Relaxed crystal structures

LuAlS3 (P-3m1), relaxed in r2SCAN+rVV10:
{"group": "P-3m1", "cell": {"a": 3.787, "c": 18.329}, "sites": [["S", "2d", "2/3", "1/3", 0.087], ["Al", "2d", "1/3", "2/3", 0.1354], ["S", "2d", "1/3", "2/3", 0.253], ["Lu", "2c", 0, 0, 0.3454], ["S", "2d", "2/3", "1/3", 0.4162]]}

GeSiS3 (Pc), relaxed in r2SCAN+rVV10:
{"group": "Pc", "cell": {"a": 5.559, "b": 15.575, "c": 5.62, "beta": 89.36}, "sites": [["Ge", "2a", 0.033, 0.0842, 0.042], ["Ge", "2a", 0.5301, 0.0793, 0.4909], ["S", "2a", 0.4718, 0.0715, 0.059], ["S", "2a", 0.9706, 0.0659, 0.4678], ["Si", "2a", -0.0046, 0.3495, 0.5197], ["Si", "2a", 0.4961, 0.3497, 0.5195], ["S", "2a", 0.2481, 0.2778, 0.3112], ["S", "2a", 0.2433, 0.421, 0.7286], ["S", "2a", 0.7432, 0.2761, 0.7237], ["S", "2a", 0.7482, 0.4218, 0.3117]]}

GeSiS3 (P21), relaxed in r2SCAN+rVV10:
{"group": "P2_1", "cell": {"a": 5.551, "b": 5.563, "c": 15.833, "beta": 100.04}, "sites": [["Ge", "2a", 0.0684, 0.033, 0.0823], ["Ge", "2a", 0.5102, 0.4774, 0.0765], ["S", "2a", 0.5146, 0.0262, 0.0742], ["S", "2a", 0.0552, 0.4773, 0.0675], ["Si", "2a", 0.1738, 0.4949, 0.3482], ["Si", "2a", 0.6744, 0.495, 0.3486], ["S", "2a", 0.388, 0.7011, 0.2751], ["S", "2a", 0.8877, 0.2859, 0.276], ["S", "2a", 0.4597, 0.2855, 0.4206], ["S", "2a", 0.9602, 0.7056, 0.4203]]}

CHS3 (P21), relaxed in r2SCAN+rVV10:
{"group": "P2_1", "cell": {"a": 4.363, "b": 5.018, "c": 34.162, "beta": 84.96}, "sites": [["C", "2a", 0.1622, 0, 0.0066], ["C", "2a", 0.162, 0.5002, 0.0068], ["C", "2a", 0.662, 0.25, 0.0069], ["C", "2a", 0.6617, 0.7502, 0.0067], ["H", "2a", 0.1401, -0.0003, 0.0391], ["H", "2a", 0.1403, 0.5007, 0.0394], ["H", "2a", 0.6395, 0.2491, 0.0394], ["H", "2a", 0.6384, 0.7511, 0.0393], ["S", "2a", 0.2052, 0.2165, 0.1209], ["S", "2a", 0.5136, 0.0528, 0.1567], ["S", "2a", 0.8734, -0.0704, 0.1176], ["S", "2a", 0.2613, 0.7277, 0.2523], ["S", "2a", 0.5936, 0.4346, 0.2518], ["S", "2a", 0.9537, 0.5825, 0.2149], ["S", "2a", 0.0388, 0.2267, 0.3288], ["S", "2a", 0.3473, 0.0797, 0.3659], ["S", "2a", 0.707, -0.0664, 0.3287], ["S", "2a", 0.1114, 0.7292, 0.4618], ["S", "2a", 0.4435, 0.4361, 0.4615], ["S", "2a", 0.8032, 0.584, 0.4244]]}

NaTlS3 (P-1), relaxed in r2SCAN+rVV10:
{"group": "P-1", "cell": {"a": 7.018, "b": 4.449, "c": 8.55, "alpha": 94.57, "beta": 93.9, "gamma": 65.55}, "sites": [["Na", "1a", 0, 0, 0], ["Na", "1d", 0.5, 0, 0], ["Tl", "2i", 0.3071, 0.8577, 0.4166], ["S", "2i", 0.1329, 0.4449, 0.2057], ["S", "2i", 0.649, 0.4364, 0.1686], ["S", "2i", 0.882, 0.4552, 0.3266]]}

NaLiS3 (P-1), relaxed in r2SCAN:
{"group": "P-1", "cell": {"a": 8.91, "b": 4.662, "c": 5.288, "alpha": 95.37, "beta": 80.2, "gamma": 95.94}, "sites": [["Li", "2i", 0.9536, 0.7837, 0.753], ["Na", "2i", 0.3442, 0.6909, -0.093], ["S", "2i", 0.7045, 0.8366, 0.396], ["S", "2i", -0.0774, 0.7101, 0.2442], ["S", "2i", 0.6691, 0.7875, 0.7866]]}

GeSiS3 (P1), relaxed in r2SCAN+rVV10:
{"group": "P1", "cell": {"a": 5.566, "b": 5.583, "c": 15.637, "alpha": 90.21, "beta": 89.9, "gamma": 89.26}, "sites": [["Ge", "1a", 0.033, 0.042, 0.084], ["Ge", "1a", 0.5301, 0.49, 0.0822], ["Ge", "1a", 0.0344, 0.5393, 0.9178], ["Ge", "1a", 0.5297, 0.9875, 0.9226], ["S", "1a", 0.4721, 0.0551, 0.0727], ["S", "1a", 0.9708, 0.4706, 0.0674], ["S", "1a", 0.4726, 0.5534, 0.9326], ["S", "1a", 0.971, 0.9691, 0.9339], ["Si", "1a", 0.9926, 0.5201, 0.3499], ["Si", "1a", 0.4933, 0.52, 0.3514], ["S", "1a", 0.2472, 0.3101, 0.2792], ["S", "1a", 0.238, 0.7321, 0.4216], ["S", "1a", 0.7393, 0.725, 0.2778], ["S", "1a", 0.7474, 0.3105, 0.4222], ["Si", "1a", 0.4907, 0.0249, 0.6534], ["Si", "1a", 0.4905, 0.5237, 0.6524], ["S", "1a", 0.2815, 0.7768, 0.7246], ["S", "1a", 0.697, 0.2734, 0.7254], ["S", "1a", 0.7016, 0.7725, 0.5818], ["S", "1a", 0.2803, 0.2744, 0.5814]]}

SnSiS3 (P1), relaxed in r2SCAN+rVV10:
{"group": "P1", "cell": {"a": 7.518, "b": 5.889, "c": 11.76, "alpha": 83.51, "beta": 78.48, "gamma": 90.25}, "sites": [["Sn", "1a", 0.978, 0.987, 0.09], ["Sn", "1a", 0.4595, 0.9844, 0.0938], ["Sn", "1a", 0.2867, 0.5239, 0.9058], ["Sn", "1a", 0.7699, 0.5315, 0.9118], ["S", "1a", 0.9838, 0.4502, 0.057], ["S", "1a", 0.4758, 0.4501, 0.0692], ["S", "1a", 0.2704, 0.9783, 0.9306], ["S", "1a", 0.7636, 0.9786, 0.9449], ["Si", "1a", 0.9529, 0.6116, 0.5707], ["Si", "1a", 0.1818, 0.1147, 0.5704], ["Si", "1a", 0.7265, 0.8109, 0.4316], ["Si", "1a", 0.4967, 0.3101, 0.432], ["S", "1a", 0.157, 0.7632, 0.6423], ["S", "1a", 0.9333, 0.2609, 0.6436], ["S", "1a", 0.6873, 0.7428, 0.6174], ["S", "1a", 0.4206, 0.2396, 0.6174], ["S", "1a", 0.523, 0.6608, 0.3596], ["S", "1a", 0.7449, 0.1621, 0.3582], ["S", "1a", 0.9925, 0.6812, 0.3851], ["S", "1a", 0.258, 0.1851, 0.3848]]}

GeSiS3 (P-1), relaxed in r2SCAN+rVV10:
{"group": "P-1", "cell": {"a": 5.575, "b": 5.58, "c": 30.472, "alpha": 92.1, "beta": 87.2, "gamma": 89.95}, "sites": [["Ge", "2i", 0.8974, 0.9337, 0.1321], ["Ge", "2i", 0.3957, 0.3773, 0.1302], ["Ge", "2i", 0.9215, 0.4213, 0.0463], ["Ge", "2i", 0.4206, 0.8576, 0.0456], ["S", "2i", 0.3358, 0.9439, 0.1235], ["S", "2i", 0.8365, 0.3622, 0.1233], ["S", "2i", 0.3556, 0.4274, 0.053], ["S", "2i", 0.8548, 0.8512, 0.0552], ["Si", "2i", 0.8145, 0.452, 0.2675], ["Si", "2i", 0.315, 0.4521, 0.2684], ["S", "2i", 0.0764, 0.2348, 0.2314], ["S", "2i", 0.0525, 0.6709, 0.3043], ["S", "2i", 0.5729, 0.6497, 0.2304], ["S", "2i", 0.5574, 0.2496, 0.3048], ["Si", "2i", 0.2711, 0.9843, 0.4231], ["Si", "2i", 0.2713, 0.4842, 0.4225], ["S", "2i", 0.0514, 0.7405, 0.4594], ["S", "2i", 0.4708, 0.2427, 0.4595], ["S", "2i", 0.4919, 0.7288, 0.3863], ["S", "2i", 0.0705, 0.2252, 0.3862]]}

GeSiS3 (P1), relaxed in r2SCAN:
{"group": "P1", "cell": {"a": 5.608, "b": 5.633, "c": 16.477, "alpha": 91.05, "beta": 89.39, "gamma": 89.72}, "sites": [["Ge", "1a", 0.033, 0.042, 0.081], ["Ge", "1a", 0.5313, 0.4899, 0.0797], ["Ge", "1a", 0.0379, 0.5325, 0.9236], ["Ge", "1a", 0.5349, 0.98, 0.9257], ["S", "1a", 0.4673, 0.063, 0.0678], ["S", "1a", 0.9673, 0.4643, 0.0652], ["S", "1a", 0.4715, 0.555, 0.9379], ["S", "1a", 0.9708, 0.9571, 0.9391], ["Si", "1a", 0.9922, 0.5063, 0.3489], ["Si", "1a", 0.4927, 0.5064, 0.3497], ["S", "1a", 0.2463, 0.2999, 0.2802], ["S", "1a", 0.2381, 0.7136, 0.418], ["S", "1a", 0.7428, 0.7037, 0.2797], ["S", "1a", 0.7423, 0.3063, 0.4182], ["Si", "1a", 0.4822, 0.0224, 0.6567], ["Si", "1a", 0.4821, 0.5214, 0.656], ["S", "1a", 0.2779, 0.7757, 0.7257], ["S", "1a", 0.6821, 0.2752, 0.7257], ["S", "1a", 0.6878, 0.7682, 0.5876], ["S", "1a", 0.2797, 0.2681, 0.5876]]}
